Relaxed structures: I4/mmm In(101) on Pm-3m SrMg(110)

10 cells of In(101) on 4 of SrMg(110), with [10-1] along [1-10]; the film is strained by +2.5% and +1.1% in the plane and −3.0% along its normal. The learned potential PET-MAD placed the film on the substrate, for up to three pairs of terminations. DFT then relaxed up to 6 Å on each side of the interface, with the rest of the substrate held and the rest of the film rigid, and the same atoms of each slab alone.

The interface (In50Mg16Sr16), relaxed in r2SCAN+rVV10:
82
Lattice="0 5.9101 0 -16.7163 0 0 0 0 35.84" pbc="T T F"
Sr -12.537 2.946 7.056
Sr -8.358 2.946 7.056
Sr -4.179 2.946 7.056
Sr 0 2.946 7.056
Mg -14.627 5.902 7.261
Mg -10.448 5.902 7.261
Mg -6.269 5.902 7.261
Mg -2.09 5.902 7.261
Mg -14.624 2.956 9.955
Mg -10.445 2.956 9.955
Mg -6.266 2.956 9.955
Mg -2.087 2.956 9.955
Sr -12.537 5.909 10.062
Sr -8.358 5.909 10.062
Sr -4.179 5.909 10.062
Sr 0.001 5.909 10.062
Sr -16.704 2.953 12.883
Sr -8.366 2.953 12.884
Sr -12.535 2.941 12.956
Sr -4.177 2.956 12.958
Mg -6.164 0.003 13.097
Mg -2.191 0.003 13.097
Mg -14.495 5.889 13.113
Mg -10.575 5.889 13.113
Sr -16.706 0.019 15.802
Sr -8.364 0.019 15.803
Mg -6.303 2.941 15.793
Mg -2.051 2.94 15.792
Mg -14.618 3.009 15.818
Mg -10.452 3.009 15.819
Sr -4.178 5.89 16.19
Sr -12.534 0.034 16.28
In -4.176 3.032 17.94
In -12.536 2.846 18.119
In -6.511 1.287 18.483
In -1.846 1.284 18.483
In -15.509 1.7 18.469
In -9.566 1.695 18.472
In -7.041 4.294 18.465
In -1.311 4.291 18.465
In -14.932 4.681 18.458
In -10.136 4.676 18.457
In -12.531 5.899 20.348
In -4.176 2.679 20.929
In -14.158 2.853 21.038
In -10.913 2.852 21.04
In -5.778 5.636 21.032
In -2.568 5.637 21.034
In -7.546 2.721 21.067
In -0.806 2.722 21.067
In -15.83 5.767 21.131
In -9.233 5.762 21.131
In -14.206 0.834 23.591
In -10.863 0.834 23.591
In -7.52 0.834 23.591
In -4.177 0.834 23.591
In -0.833 0.834 23.591
In -15.878 3.789 23.591
In -12.535 3.789 23.591
In -9.191 3.789 23.591
In -5.848 3.789 23.591
In -2.505 3.789 23.591
In -15.877 1.837 26.143
In -12.534 1.837 26.143
In -9.19 1.837 26.143
In -5.847 1.837 26.143
In -2.504 1.837 26.143
In -14.205 4.792 26.143
In -10.862 4.792 26.143
In -7.519 4.792 26.143
In -4.176 4.792 26.143
In -0.832 4.792 26.143
In -14.205 2.853 28.793
In -10.862 2.853 28.793
In -7.519 2.853 28.793
In -4.176 2.853 28.793
In -0.832 2.853 28.793
In -15.877 5.808 28.793
In -12.534 5.808 28.793
In -9.191 5.808 28.793
In -5.847 5.808 28.793
In -2.504 5.808 28.793

The strained slab of I4/mmm In(101) alone (In50), relaxed in r2SCAN+rVV10:
50
Lattice="0 5.9101 0 -16.7163 0 0 0 0 24" pbc="T T F"
In -15.877 1.666 6.79
In -12.534 1.666 6.79
In -9.191 1.666 6.79
In -5.847 1.666 6.79
In -2.504 1.666 6.79
In -14.206 4.62 6.79
In -10.862 4.62 6.79
In -7.519 4.62 6.79
In -4.176 4.62 6.79
In -0.833 4.62 6.79
In -14.211 2.673 9.467
In -10.868 2.673 9.467
In -7.524 2.673 9.467
In -4.181 2.673 9.467
In -0.838 2.673 9.467
In -15.883 5.628 9.467
In -12.539 5.628 9.467
In -9.196 5.628 9.467
In -5.853 5.628 9.467
In -2.51 5.628 9.467
In -14.214 0.739 11.993
In -10.871 0.739 11.993
In -7.527 0.739 11.993
In -4.184 0.739 11.993
In -0.841 0.739 11.993
In -15.886 3.694 11.993
In -12.542 3.694 11.993
In -9.199 3.694 11.993
In -5.856 3.694 11.993
In -2.513 3.694 11.993
In -15.884 1.742 14.545
In -12.541 1.742 14.545
In -9.198 1.742 14.545
In -5.855 1.742 14.545
In -2.512 1.742 14.545
In -14.213 4.697 14.545
In -10.87 4.697 14.545
In -7.526 4.697 14.545
In -4.183 4.697 14.545
In -0.84 4.697 14.545
In -14.213 2.758 17.195
In -10.87 2.758 17.195
In -7.527 2.758 17.195
In -4.183 2.758 17.195
In -0.84 2.758 17.195
In -15.885 5.713 17.195
In -12.541 5.713 17.195
In -9.198 5.713 17.195
In -5.855 5.713 17.195
In -2.512 5.713 17.195
